Relaxed structures from a DFT study of H2 adsorbed on bare bixbyite Y2O3(111)

They can include metastable forms and reference structures, such as a clean host or a free molecule. Learned potentials proposed many of the starting structures, and made any amorphous part.

A slab (H2O72Y48), relaxed in r2SCAN+rVV10 with the first 40 atoms held:
122
Lattice="14.9658 0 0 -7.4829 12.9608 0 0 0 25" pbc="T T F"
O -0.028 6.558 5
O -1.793 9.699 5
O 1.81 9.658 5.001
O 3.585 6.307 5.317
O -3.818 6.697 5.316
O 0.222 12.912 5.317
O 9.199 3.11 5.449
O 7.665 6.412 5.45
O 10.955 0.029 5.457
O 5.573 3.434 5.451
O 2.027 3.454 5.459
O 9.457 9.473 5.458
Y 7.277 2.026 5.811
Y 9.565 5.29 5.811
Y 5.596 5.64 5.811
Y -0.003 8.639 5.75
Y -1.866 5.791 5.893
Y 3.393 8.45 5.894
Y -1.538 11.675 5.894
Y 11.103 2.109 6.04
Y 3.754 2.286 6.041
Y 1.62 5.535 6.039
Y 7.582 8.562 6.041
Y -3.504 8.785 6.039
Y 1.873 11.597 6.039
Y 0.318 2.337 6.259
Y -5.621 11.512 6.259
Y 5.294 12.068 6.259
O 1.976 0.774 6.368
O 13.301 1.325 6.368
O 7.161 10.857 6.368
O 5.379 0.816 6.641
O 11.563 4.25 6.64
O 5.496 7.889 6.642
O -0.355 4.382 6.806
O 3.86 10.463 6.805
O -3.515 11.072 6.805
O -1.696 7.598 7.076
O 1.743 7.694 7.076
O -0.058 10.624 7.076
O 7.552 2.282 7.978
O 5.678 5.273 7.979
O 9.207 5.401 7.978
O 10.995 1.897 8.214
O 3.625 2.485 8.214
O 7.819 8.573 8.213
O 0.29 2.111 8.439
O 2.006 5.129 8.359
O -4.048 8.654 8.358
O -5.803 11.649 8.438
O 2.032 12.134 8.357
O 5.504 12.156 8.438
Y 2.135 0.875 8.835
Y 5.576 1.339 8.81
Y 13.134 1.411 8.838
Y 11.012 4.16 8.809
Y 5.851 7.455 8.809
Y 7.17 10.669 8.832
Y -0.003 4.319 9.018
Y 7.479 4.319 9.017
Y -3.745 10.799 9.018
Y 3.738 10.799 9.016
Y 9.108 1.181 9.223
Y 3.947 4.477 9.226
Y 1.825 7.227 9.202
Y 9.383 7.298 9.225
Y -2.142 7.761 9.201
Y 0.306 10.929 9.201
O -0.296 6.527 9.598
O 1.972 9.442 9.599
O -1.686 9.948 9.597
O -2.013 3.509 9.677
O 5.444 9.463 9.675
O -3.441 12.944 9.677
O 7.14 0.063 9.821
O 11.334 6.152 9.821
O 3.964 6.741 9.823
O 5.752 3.237 10.057
O 9.28 3.364 10.055
O 7.407 6.355 10.056
O 13.216 0.943 10.963
O 1.688 1.037 10.96
O 7.534 10.973 10.958
O 0.348 4.255 11.23
O -3.975 10.526 11.23
O 3.621 11.134 11.227
O 9.461 0.748 11.39
O 3.395 4.388 11.396
O 9.581 7.821 11.394
O 1.658 7.315 11.67
O -1.982 7.863 11.669
O 0.314 10.742 11.668
Y -0.324 6.3 11.777
Y 2.183 9.535 11.78
Y -1.868 10.086 11.777
Y 7.378 0.075 11.994
Y -1.628 3.1 11.996
Y 11.206 6.351 11.994
Y 3.856 6.53 11.995
Y 5.605 9.998 11.988
Y -3.986 12.813 11.996
Y 11.555 0.184 12.145
Y 1.858 2.845 12.141
Y 9.015 9.922 12.14
Y 9.362 2.998 12.223
Y 5.394 3.348 12.224
Y 7.682 6.609 12.223
Y 7.477 12.959 12.284
O 7.293 2.225 12.587
O -2.033 5.183 12.577
O 9.386 5.204 12.585
O 5.76 5.527 12.586
O 4.005 8.611 12.581
O -1.981 12.125 12.578
O 3.81 1.94 12.717
O 11.372 2.331 12.716
O 7.254 8.684 12.716
O 0.021 2.078 13.036
O -5.698 11.897 13.034
O 5.666 11.931 13.041
H 3.592 11.883 14.373
H 2.889 12.147 14.443

A slab (H2O72Y48), relaxed in r2SCAN+rVV10 with the first 40 atoms held:
122
Lattice="14.9658 0 0 -7.4829 12.9608 0 0 0 25" pbc="T T F"
O -0.028 6.558 5
O -1.793 9.699 5
O 1.81 9.658 5.001
O 3.585 6.307 5.317
O -3.818 6.697 5.316
O 0.222 12.912 5.317
O 9.199 3.11 5.449
O 7.665 6.412 5.45
O 10.955 0.029 5.457
O 5.573 3.434 5.451
O 2.027 3.454 5.459
O 9.457 9.473 5.458
Y 7.277 2.026 5.811
Y 9.565 5.29 5.811
Y 5.596 5.64 5.811
Y -0.003 8.639 5.75
Y -1.866 5.791 5.893
Y 3.393 8.45 5.894
Y -1.538 11.675 5.894
Y 11.103 2.109 6.04
Y 3.754 2.286 6.041
Y 1.62 5.535 6.039
Y 7.582 8.562 6.041
Y -3.504 8.785 6.039
Y 1.873 11.597 6.039
Y 0.318 2.337 6.259
Y -5.621 11.512 6.259
Y 5.294 12.068 6.259
O 1.976 0.774 6.368
O 13.301 1.325 6.368
O 7.161 10.857 6.368
O 5.379 0.816 6.641
O 11.563 4.25 6.64
O 5.496 7.889 6.642
O -0.355 4.382 6.806
O 3.86 10.463 6.805
O -3.515 11.072 6.805
O -1.696 7.598 7.076
O 1.743 7.694 7.076
O -0.058 10.624 7.076
O 7.553 2.281 7.979
O 5.679 5.273 7.979
O 9.207 5.401 7.979
O 10.995 1.897 8.213
O 3.625 2.484 8.214
O 7.819 8.574 8.214
O 0.289 2.111 8.438
O 2.006 5.128 8.358
O -4.048 8.654 8.359
O -5.803 11.649 8.439
O 2.032 12.135 8.358
O 5.504 12.157 8.438
Y 2.134 0.876 8.835
Y 5.576 1.339 8.809
Y 13.134 1.412 8.832
Y 11.011 4.16 8.808
Y 5.851 7.456 8.809
Y 7.17 10.669 8.834
Y -0.004 4.322 9.018
Y 7.479 4.319 9.017
Y -3.744 10.798 9.018
Y 3.738 10.799 9.017
Y 9.108 1.18 9.225
Y 3.947 4.477 9.225
Y 1.824 7.226 9.202
Y 9.383 7.298 9.226
Y -2.139 7.759 9.202
Y 0.306 10.929 9.201
O -0.294 6.527 9.597
O 1.973 9.443 9.595
O -1.686 9.947 9.598
O -2.014 3.509 9.675
O 5.444 9.463 9.677
O -3.441 12.944 9.678
O 7.14 0.063 9.821
O 11.335 6.151 9.822
O 3.966 6.739 9.82
O 5.752 3.236 10.056
O 9.28 3.363 10.056
O 7.407 6.355 10.056
O 13.216 0.943 10.958
O 1.688 1.039 10.961
O 7.534 10.975 10.96
O 0.344 4.254 11.23
O -3.975 10.526 11.23
O 3.618 11.134 11.229
O 9.461 0.747 11.394
O 3.394 4.388 11.394
O 9.582 7.82 11.395
O 1.662 7.315 11.659
O -1.981 7.86 11.674
O 0.314 10.74 11.669
Y -0.319 6.298 11.787
Y 2.182 9.53 11.775
Y -1.868 10.084 11.778
Y 7.376 0.075 11.994
Y -1.629 3.099 11.988
Y 11.206 6.351 11.994
Y 3.857 6.53 11.992
Y 5.603 10.001 11.996
Y -3.986 12.814 11.996
Y 11.565 0.187 12.139
Y 1.857 2.848 12.142
Y 9.014 9.922 12.14
Y 9.362 2.997 12.223
Y 5.393 3.348 12.223
Y 7.682 6.609 12.223
Y 7.479 12.959 12.286
O 7.292 2.225 12.585
O -2.035 5.178 12.587
O 9.386 5.203 12.586
O 5.76 5.526 12.585
O 4.004 8.609 12.579
O -1.982 12.124 12.578
O 3.809 1.94 12.719
O 11.373 2.33 12.716
O 7.254 8.685 12.717
O 0.017 2.081 13.036
O -5.697 11.898 13.035
O 5.665 11.94 13.035
H -0.162 5.513 14.28
H 0.482 5.892 14.366

A slab (H2O72Y48), relaxed in r2SCAN+rVV10 with the first 40 atoms held:
122
Lattice="14.9658 0 0 -7.4829 12.9608 0 0 0 25" pbc="T T F"
O -0.028 6.558 5
O -1.793 9.699 5
O 1.81 9.658 5.001
O 3.585 6.307 5.317
O -3.818 6.697 5.316
O 0.222 12.912 5.317
O 9.199 3.11 5.449
O 7.665 6.412 5.45
O 10.955 0.029 5.457
O 5.573 3.434 5.451
O 2.027 3.454 5.459
O 9.457 9.473 5.458
Y 7.277 2.026 5.811
Y 9.565 5.29 5.811
Y 5.596 5.64 5.811
Y -0.003 8.639 5.75
Y -1.866 5.791 5.893
Y 3.393 8.45 5.894
Y -1.538 11.675 5.894
Y 11.103 2.109 6.04
Y 3.754 2.286 6.041
Y 1.62 5.535 6.039
Y 7.582 8.562 6.041
Y -3.504 8.785 6.039
Y 1.873 11.597 6.039
Y 0.318 2.337 6.259
Y -5.621 11.512 6.259
Y 5.294 12.068 6.259
O 1.976 0.774 6.368
O 13.301 1.325 6.368
O 7.161 10.857 6.368
O 5.379 0.816 6.641
O 11.563 4.25 6.64
O 5.496 7.889 6.642
O -0.355 4.382 6.806
O 3.86 10.463 6.805
O -3.515 11.072 6.805
O -1.696 7.598 7.076
O 1.743 7.694 7.076
O -0.058 10.624 7.076
O 7.553 2.281 7.978
O 5.68 5.274 7.979
O 9.208 5.402 7.979
O 10.995 1.898 8.213
O 3.625 2.485 8.214
O 7.819 8.574 8.214
O 0.289 2.111 8.438
O 2.006 5.129 8.357
O -4.048 8.654 8.359
O -5.803 11.649 8.439
O 2.033 12.134 8.358
O 5.504 12.157 8.438
Y 2.134 0.876 8.838
Y 5.577 1.339 8.809
Y 13.133 1.412 8.832
Y 11.011 4.161 8.808
Y 5.851 7.457 8.81
Y 7.17 10.669 8.834
Y -0.003 4.319 9.017
Y 7.48 4.319 9.017
Y -3.745 10.799 9.018
Y 3.738 10.799 9.017
Y 9.109 1.181 9.225
Y 3.948 4.477 9.224
Y 1.826 7.226 9.201
Y 9.383 7.299 9.227
Y -2.141 7.761 9.202
Y 0.306 10.929 9.201
O -0.295 6.526 9.599
O 1.972 9.442 9.597
O -1.686 9.948 9.597
O -2.014 3.51 9.675
O 5.444 9.464 9.677
O -3.441 12.944 9.677
O 7.14 0.063 9.821
O 11.335 6.152 9.822
O 3.964 6.74 9.821
O 5.753 3.237 10.055
O 9.28 3.364 10.056
O 7.407 6.355 10.057
O 13.216 0.944 10.958
O 1.689 1.038 10.963
O 7.534 10.975 10.96
O 0.346 4.253 11.228
O -3.975 10.527 11.23
O 3.617 11.135 11.23
O 9.462 0.747 11.394
O 3.397 4.388 11.391
O 9.582 7.821 11.396
O 1.659 7.313 11.668
O -1.98 7.862 11.67
O 0.315 10.741 11.668
Y -0.321 6.298 11.78
Y 2.182 9.53 11.777
Y -1.868 10.086 11.777
Y 7.377 0.076 11.994
Y -1.63 3.103 11.989
Y 11.207 6.351 11.995
Y 3.856 6.529 11.994
Y 5.603 10.001 11.996
Y -3.987 12.815 11.995
Y 11.566 0.188 12.139
Y 1.862 2.856 12.145
Y 9.014 9.924 12.141
Y 9.363 2.998 12.223
Y 5.395 3.349 12.223
Y 7.683 6.61 12.224
Y 14.964 0.001 12.284
O 7.293 2.225 12.585
O -2.031 5.181 12.581
O 9.387 5.204 12.586
O 5.76 5.527 12.587
O 4.005 8.609 12.578
O -1.981 12.125 12.577
O 3.813 1.942 12.716
O 11.373 2.331 12.716
O 7.254 8.686 12.717
O 0.014 2.083 13.041
O -5.697 11.898 13.036
O 5.666 11.941 13.034
H 1.051 3.876 14.395
H 1.642 4.34 14.46
